Relaxed structures: I41/amd YSi2(001) on P63/mcm Sc5Ge3(10-10)

6 cells of YSi2(001) on 2 of Sc5Ge3(10-10), with [010] along [1-210]; the film is strained by +0.3% and −0.7% in the plane and +0.4% along its normal. The learned potential PET-MAD placed the film on the substrate, for up to three pairs of terminations. DFT then relaxed up to 6 Å on each side of the interface, with the rest of the substrate held and the rest of the film rigid, and the same atoms of each slab alone.

The interface (24 Ge, 40 Sc, 48 Si and 24 Y atoms), relaxed in r2SCAN+rVV10:
136
Lattice="0 7.9262 0 -11.7778 0 0 0 0 40.32" pbc="T T F"
Sc -7.37 2.246 6.764
Sc -1.481 2.246 6.764
Sc -10.304 5.685 6.769
Sc -4.415 5.685 6.769
Ge -10.308 2.982 6.866
Ge -4.419 2.982 6.866
Ge -7.358 4.944 6.871
Ge -1.469 4.944 6.871
Sc -10.308 0.973 8.5
Sc -4.419 0.973 8.5
Sc -7.362 6.955 8.5
Sc -1.474 6.955 8.5
Sc -8.833 3.964 9.115
Sc -5.888 3.963 9.115
Sc -2.944 3.964 9.115
Sc 0.001 3.963 9.115
Ge -7.358 1.541 9.424
Ge -1.469 1.541 9.424
Ge -10.302 6.386 9.43
Ge -4.413 6.386 9.43
Ge -10.302 2.403 10.979
Ge -4.413 2.403 10.979
Ge -7.359 5.523 10.982
Ge -1.47 5.523 10.982
Sc -11.776 0 11.366
Sc -8.832 0.001 11.368
Sc -5.887 0 11.366
Sc -2.943 0.001 11.368
Sc -7.361 3.008 11.992
Sc -1.472 3.008 11.992
Sc -10.306 4.918 11.992
Sc -4.417 4.918 11.992
Ge -7.361 0.846 13.645
Ge -1.472 0.846 13.645
Sc -10.306 2.054 13.645
Sc -4.417 2.054 13.645
Sc -7.361 5.872 13.645
Sc -1.472 5.872 13.645
Ge -10.306 7.08 13.645
Ge -4.417 7.08 13.645
Sc -7.362 3.004 15.32
Sc -1.469 3.004 15.321
Sc -10.305 4.937 15.341
Sc -4.416 4.899 15.291
Sc -8.822 0.008 15.928
Sc -5.902 0.031 15.922
Sc -2.931 0.033 15.923
Sc -0.01 0.008 15.929
Ge -10.305 2.407 16.295
Ge -7.383 5.511 16.324
Ge -1.449 5.511 16.325
Ge -4.417 2.425 16.378
Ge -4.417 6.442 17.63
Ge -7.271 1.535 17.823
Ge -1.559 1.534 17.825
Ge -10.305 6.36 17.888
Sc -11.753 3.838 18.256
Sc -8.855 3.84 18.255
Sc -5.947 4.067 18.312
Sc -2.884 4.063 18.308
Sc -10.302 0.971 18.683
Sc -7.399 6.903 18.779
Sc -1.433 6.902 18.782
Sc -4.419 1.074 18.986
Si -4.406 5.989 19.948
Si -4.412 3.49 20.317
Si -8.171 1.037 20.37
Si -0.65 1.036 20.373
Si -7.949 4.866 20.476
Si -0.875 4.866 20.477
Y -10.301 6.682 21.145
Y -10.299 2.858 21.606
Y -6.482 2.797 22.041
Y -2.34 2.796 22.039
Y -6.363 6.831 22.012
Y -2.457 6.832 22.015
Si -4.41 4.765 22.742
Si -8.417 0.764 22.822
Si -0.403 0.765 22.823
Si -8.376 4.862 22.818
Si -0.444 4.861 22.818
Si -4.411 0.87 22.901
Si -10.298 0.825 24.149
Si -10.299 4.862 24.12
Si -6.429 0.843 24.18
Si -2.391 0.844 24.18
Si -6.353 4.812 24.173
Si -2.466 4.812 24.173
Y -8.348 2.831 25.31
Y -0.471 2.831 25.31
Y -4.409 2.814 25.383
Y -8.337 6.782 25.37
Y -4.409 6.801 25.395
Y -0.482 6.783 25.37
Si -10.3 0.838 26.54
Si -6.374 0.838 26.54
Si -2.448 0.838 26.54
Si -10.3 4.801 26.54
Si -6.374 4.801 26.54
Si -2.448 4.801 26.54
Si -10.293 2.821 27.79
Si -6.368 2.821 27.79
Si -2.442 2.821 27.79
Si -10.293 6.784 27.79
Si -6.368 6.784 27.79
Si -2.442 6.784 27.79
Y -8.332 0.84 28.913
Y -4.406 0.84 28.913
Y -0.48 0.84 28.913
Y -8.332 4.803 28.913
Y -4.406 4.803 28.913
Y -0.48 4.803 28.913
Si -10.298 2.821 30.102
Si -6.372 2.821 30.102
Si -2.446 2.821 30.102
Si -10.298 6.784 30.102
Si -6.372 6.784 30.102
Si -2.446 6.784 30.102
Si -8.335 2.821 31.365
Si -4.41 2.821 31.365
Si -0.484 2.821 31.365
Si -8.335 6.784 31.365
Si -4.41 6.784 31.365
Si -0.484 6.784 31.365
Y -10.3 0.837 32.551
Y -6.374 0.837 32.551
Y -2.448 0.837 32.551
Y -10.3 4.8 32.551
Y -6.374 4.8 32.551
Y -2.448 4.8 32.551
Si -8.34 2.816 33.653
Si -4.414 2.816 33.653
Si -0.488 2.816 33.653
Si -8.34 6.779 33.653
Si -4.414 6.779 33.653
Si -0.488 6.779 33.653

The strained slab of I41/amd YSi2(001) alone (48 Si and 24 Y atoms), relaxed in r2SCAN+rVV10:
72
Lattice="0 7.9262 0 -11.7778 0 0 0 0 26.88" pbc="T T F"
Si -8.335 0.859 6.945
Si -4.409 0.859 6.945
Si -0.483 0.859 6.945
Si -8.335 4.822 6.945
Si -4.409 4.822 6.945
Si -0.483 4.822 6.945
Y -10.297 2.841 8.054
Y -6.371 2.841 8.054
Y -2.445 2.841 8.054
Y -10.297 6.804 8.054
Y -6.371 6.804 8.054
Y -2.445 6.804 8.054
Si -8.333 0.86 9.219
Si -4.407 0.86 9.219
Si -0.481 0.86 9.219
Si -8.333 4.823 9.219
Si -4.407 4.823 9.219
Si -0.481 4.823 9.219
Si -10.296 0.858 10.482
Si -6.37 0.858 10.482
Si -2.444 0.858 10.482
Si -10.296 4.821 10.482
Si -6.37 4.821 10.482
Si -2.444 4.821 10.482
Y -8.331 2.84 11.68
Y -4.405 2.84 11.68
Y -0.479 2.84 11.68
Y -8.331 6.803 11.68
Y -4.405 6.803 11.68
Y -0.479 6.803 11.68
Si -10.295 0.859 12.809
Si -6.369 0.859 12.809
Si -2.443 0.859 12.809
Si -10.295 4.822 12.809
Si -6.369 4.822 12.809
Si -2.443 4.822 12.809
Si -10.289 2.842 14.059
Si -6.363 2.842 14.059
Si -2.437 2.842 14.059
Si -10.289 6.806 14.059
Si -6.363 6.806 14.059
Si -2.437 6.806 14.059
Y -8.327 0.861 15.183
Y -4.401 0.861 15.183
Y -0.475 0.861 15.183
Y -8.327 4.824 15.183
Y -4.401 4.824 15.183
Y -0.475 4.824 15.183
Si -10.293 2.842 16.372
Si -6.368 2.842 16.372
Si -2.442 2.842 16.372
Si -10.293 6.805 16.372
Si -6.368 6.805 16.372
Si -2.442 6.805 16.372
Si -8.331 2.842 17.634
Si -4.405 2.842 17.634
Si -0.479 2.842 17.634
Si -8.331 6.805 17.634
Si -4.405 6.805 17.634
Si -0.479 6.805 17.634
Y -10.295 0.858 18.821
Y -6.369 0.858 18.821
Y -2.443 0.858 18.821
Y -10.295 4.821 18.821
Y -6.369 4.821 18.821
Y -2.443 4.821 18.821
Si -8.335 2.838 19.923
Si -4.409 2.838 19.923
Si -0.483 2.838 19.923
Si -8.335 6.801 19.923
Si -4.409 6.801 19.923
Si -0.483 6.801 19.923

The interface (24 Ge, 40 Sc, 48 Si and 24 Y atoms), relaxed in r2SCAN+rVV10:
136
Lattice="0 7.9262 0 -11.7778 0 0 0 0 40.32" pbc="T T F"
Ge -10.301 2.271 6.872
Ge -4.412 2.271 6.872
Ge -7.353 5.652 6.873
Ge -1.464 5.652 6.873
Sc -5.889 0.003 7.312
Sc -0.001 0.003 7.312
Sc -8.833 7.922 7.311
Sc -2.944 7.922 7.311
Sc -7.371 3.044 7.725
Sc -1.482 3.044 7.725
Sc -10.317 4.881 7.718
Sc -4.428 4.881 7.718
Ge -7.364 0.907 9.539
Ge -1.475 0.907 9.539
Sc -10.31 2.044 9.538
Sc -4.421 2.044 9.538
Sc -7.362 5.883 9.54
Sc -1.473 5.883 9.54
Ge -10.309 7.018 9.537
Ge -4.42 7.018 9.537
Sc -7.366 3.022 11.191
Sc -1.477 3.022 11.191
Sc -10.306 4.904 11.191
Sc -4.417 4.904 11.191
Sc -8.833 0 11.806
Sc -5.889 0 11.806
Sc -2.945 0 11.806
Sc 0 0 11.806
Ge -10.306 2.405 12.218
Ge -4.417 2.405 12.218
Ge -7.361 5.522 12.218
Ge -1.472 5.522 12.218
Ge -7.361 1.559 13.683
Ge -1.472 1.559 13.683
Ge -10.306 6.368 13.683
Ge -4.417 6.368 13.683
Sc -8.833 3.963 14.094
Sc -5.889 3.963 14.094
Sc -2.945 3.963 14.094
Sc 0 3.963 14.094
Sc -10.306 0.921 14.72
Sc -4.417 0.993 14.691
Sc -7.362 6.988 14.746
Sc -1.471 6.988 14.746
Ge -10.305 3.015 16.339
Ge -4.417 3.194 16.341
Sc -7.284 1.941 16.37
Sc -1.548 1.94 16.369
Ge -7.433 4.864 16.364
Ge -1.401 4.864 16.363
Sc -10.306 5.92 16.369
Sc -4.417 6.061 16.355
Sc -4.415 0.989 17.894
Sc -10.307 0.814 18.172
Sc -7.534 7.114 18.238
Sc -1.303 7.111 18.236
Sc -8.785 3.588 18.563
Sc -0.047 3.589 18.562
Sc -5.955 4.3 18.58
Sc -2.879 4.296 18.577
Ge -10.306 5.979 19.029
Ge -6.724 1.727 19.083
Ge -2.104 1.726 19.081
Ge -4.413 6.564 19.084
Si -4.416 2.546 20.105
Si -8.646 1.339 20.349
Si -8.148 5.398 20.349
Si -0.684 5.399 20.348
Si -0.185 1.34 20.354
Si -4.415 4.862 20.711
Y -10.303 3.385 21.74
Y -10.304 7.283 21.687
Y -6.325 7.278 21.653
Y -2.504 7.278 21.654
Y -6.593 3.333 21.877
Y -2.237 3.332 21.876
Si -4.415 1.431 22.379
Si -8.347 1.283 22.78
Si -0.482 1.284 22.782
Si -8.348 5.395 22.753
Si -0.481 5.395 22.752
Si -4.414 5.344 22.966
Si -10.302 1.329 24.044
Si -6.273 1.301 23.983
Si -2.556 1.301 23.983
Si -10.303 5.348 24.026
Si -6.445 5.337 24.076
Si -2.382 5.337 24.076
Y -8.347 3.321 25.214
Y -4.413 3.304 25.223
Y -0.479 3.321 25.213
Y -8.339 7.285 25.232
Y -0.489 7.284 25.231
Y -4.413 7.292 25.308
Si -10.304 1.34 26.426
Si -6.378 1.34 26.426
Si -2.452 1.34 26.426
Si -10.304 5.303 26.426
Si -6.378 5.303 26.426
Si -2.452 5.303 26.426
Si -10.298 3.323 27.676
Si -6.372 3.323 27.676
Si -2.446 3.323 27.676
Si -10.298 7.286 27.676
Si -6.372 7.286 27.676
Si -2.446 7.286 27.676
Y -8.336 1.341 28.799
Y -4.41 1.341 28.799
Y -0.484 1.341 28.799
Y -8.336 5.304 28.799
Y -4.41 5.304 28.799
Y -0.484 5.304 28.799
Si -10.302 3.323 29.988
Si -6.376 3.323 29.988
Si -2.45 3.323 29.988
Si -10.302 7.286 29.988
Si -6.376 7.286 29.988
Si -2.45 7.286 29.988
Si -8.34 3.322 31.251
Si -4.414 3.322 31.251
Si -0.488 3.322 31.251
Si -8.34 7.285 31.251
Si -4.414 7.285 31.251
Si -0.488 7.285 31.251
Y -10.304 1.339 32.437
Y -6.378 1.339 32.437
Y -2.452 1.339 32.437
Y -10.304 5.302 32.437
Y -6.378 5.302 32.437
Y -2.452 5.302 32.437
Si -8.344 3.318 33.539
Si -4.418 3.318 33.539
Si -0.492 3.318 33.539
Si -8.344 7.281 33.539
Si -4.418 7.281 33.539
Si -0.492 7.281 33.539

The interface (24 Ge, 40 Sc, 48 Si and 24 Y atoms), relaxed in r2SCAN+rVV10:
136
Lattice="0 7.9262 0 -11.7778 0 0 0 0 40.32" pbc="T T F"
Sc -10.307 1.072 6.835
Sc -4.418 1.072 6.835
Sc -7.362 6.857 6.836
Sc -1.474 6.857 6.836
Sc -11.774 3.963 7.367
Sc -8.833 3.964 7.365
Sc -5.885 3.963 7.367
Sc -2.944 3.964 7.365
Ge -7.356 1.539 7.501
Ge -1.468 1.539 7.501
Ge -10.304 6.387 7.506
Ge -4.415 6.387 7.506
Ge -10.302 2.418 9.212
Ge -4.413 2.418 9.212
Ge -7.359 5.509 9.214
Ge -1.47 5.509 9.214
Sc -8.832 0.001 9.574
Sc -5.889 0.002 9.572
Sc -2.943 0.001 9.574
Sc 0 0.002 9.572
Sc -7.362 2.99 10.218
Sc -1.474 2.99 10.218
Sc -10.306 4.936 10.218
Sc -4.417 4.936 10.218
Ge -7.361 0.846 11.862
Ge -1.472 0.846 11.862
Sc -10.306 2.054 11.862
Sc -4.417 2.054 11.862
Sc -7.361 5.872 11.862
Sc -1.472 5.872 11.862
Ge -10.306 7.08 11.862
Ge -4.417 7.08 11.862
Sc -7.361 3.008 13.516
Sc -1.472 3.008 13.516
Sc -10.306 4.918 13.516
Sc -4.417 4.918 13.516
Sc -5.884 0.009 14.141
Sc 0 0.029 14.148
Sc -8.832 7.914 14.131
Sc -2.947 0.001 14.161
Ge -7.35 5.533 14.545
Ge -10.257 2.404 14.558
Ge -4.429 2.382 14.574
Ge -1.455 5.529 14.562
Ge -7.379 1.566 16.01
Ge -1.48 1.57 16.02
Ge -4.405 6.344 16.026
Ge -10.327 6.402 16.03
Sc -11.749 3.93 16.41
Sc -2.959 3.928 16.413
Sc -5.904 3.971 16.392
Sc -8.81 4.058 16.434
Sc -7.296 6.979 16.983
Sc -10.434 0.943 17.071
Sc -1.433 7.065 17.115
Sc -4.398 0.808 17.224
Ge -1.413 4.894 18.497
Ge -10.113 3.05 18.575
Ge -4.644 3.018 18.576
Sc -7.362 1.927 18.654
Sc -10.486 5.929 18.709
Sc -1.591 2.238 18.78
Sc -4.151 5.803 18.768
Ge -7.675 5.26 19.022
Si -6.172 7.497 19.452
Si -0.131 0.09 19.581
Si -2.658 7.888 19.633
Si -11.554 3.886 20.315
Si -3.48 3.773 20.516
Si -7.603 3.53 20.708
Y -9.789 1.644 21.383
Y -1.639 5.753 21.468
Y -5.5 1.659 21.583
Y -1.669 1.708 21.89
Y -9.515 5.563 21.946
Y -5.637 5.603 21.902
Si -7.613 7.696 22.596
Si -11.498 3.662 22.748
Si -3.639 7.602 22.707
Si -11.494 7.604 22.751
Si -3.636 3.679 22.852
Si -7.565 3.599 22.974
Si -5.641 7.664 24.03
Si -9.592 3.591 24.128
Si -1.654 3.726 24.09
Si -1.688 7.59 24.06
Si -9.528 7.675 24.057
Si -5.567 3.624 24.152
Y -3.639 1.659 25.245
Y -11.516 1.662 25.253
Y -7.571 1.656 25.294
Y -11.498 5.66 25.285
Y -7.566 5.665 25.278
Y -3.647 5.668 25.3
Si -9.537 3.662 26.468
Si -5.611 3.662 26.468
Si -1.685 3.662 26.468
Si -9.537 7.625 26.468
Si -5.611 7.625 26.468
Si -1.685 7.625 26.468
Si -9.53 1.682 27.718
Si -5.605 1.682 27.718
Si -1.679 1.682 27.718
Si -9.53 5.645 27.718
Si -5.605 5.645 27.718
Si -1.679 5.645 27.718
Y -11.495 3.664 28.841
Y -7.569 3.664 28.841
Y -3.643 3.664 28.841
Y -11.495 7.627 28.841
Y -7.569 7.627 28.841
Y -3.643 7.627 28.841
Si -9.535 1.682 30.031
Si -5.609 1.682 30.031
Si -1.683 1.682 30.031
Si -9.535 5.645 30.031
Si -5.609 5.645 30.031
Si -1.683 5.645 30.031
Si -11.498 1.681 31.293
Si -7.573 1.681 31.293
Si -3.647 1.681 31.293
Si -11.498 5.644 31.293
Si -7.573 5.644 31.293
Si -3.647 5.644 31.293
Y -9.537 3.661 32.479
Y -5.611 3.661 32.479
Y -1.685 3.661 32.479
Y -9.537 7.624 32.479
Y -5.611 7.624 32.479
Y -1.685 7.624 32.479
Si -11.503 1.677 33.581
Si -7.577 1.677 33.581
Si -3.651 1.677 33.581
Si -11.503 5.64 33.581
Si -7.577 5.64 33.581
Si -3.651 5.64 33.581
